Relaxed surfaces of ReGeSb (P4/nmm)

Miller indices refer to the conventional cell with roughly a = 3.7 Å, c = 7.7 Å. A slab's termination, or an adsorbate's site, needn't be the most stable one. Unless it was free, the lattice is the bulk crystal's, which may come from another functional.

A (001) slab (8 Ge, 8 Re and 8 Sb atoms), relaxed in PBEsol:
24
Lattice="3.8302 0 0 0 7.6604 0 0 0 27.2036" pbc="T T F"
Sb 0.805 6.542 6.837
Sb 2.721 2.598 6.964
Re 0.805 4.258 8.094
Re 0.805 1.084 8.265
Ge 2.721 4.609 9.709
Ge 0.805 6.525 9.653
Ge 2.721 0.906 10.031
Ge 0.805 2.789 10.123
Re 2.721 6.462 11.459
Re 2.721 2.966 11.785
Sb 0.805 0.941 12.67
Sb 0.805 4.806 12.652
Sb 2.721 2.898 14.548
Sb 2.721 6.763 14.53
Re 0.805 4.737 15.415
Re 0.805 1.242 15.741
Ge 2.721 4.915 17.077
Ge 0.805 6.798 17.169
Ge 2.721 1.179 17.547
Ge 0.805 3.094 17.491
Re 2.721 6.62 18.935
Re 2.721 3.446 19.106
Sb 0.805 5.106 20.236
Sb 2.721 1.162 20.363
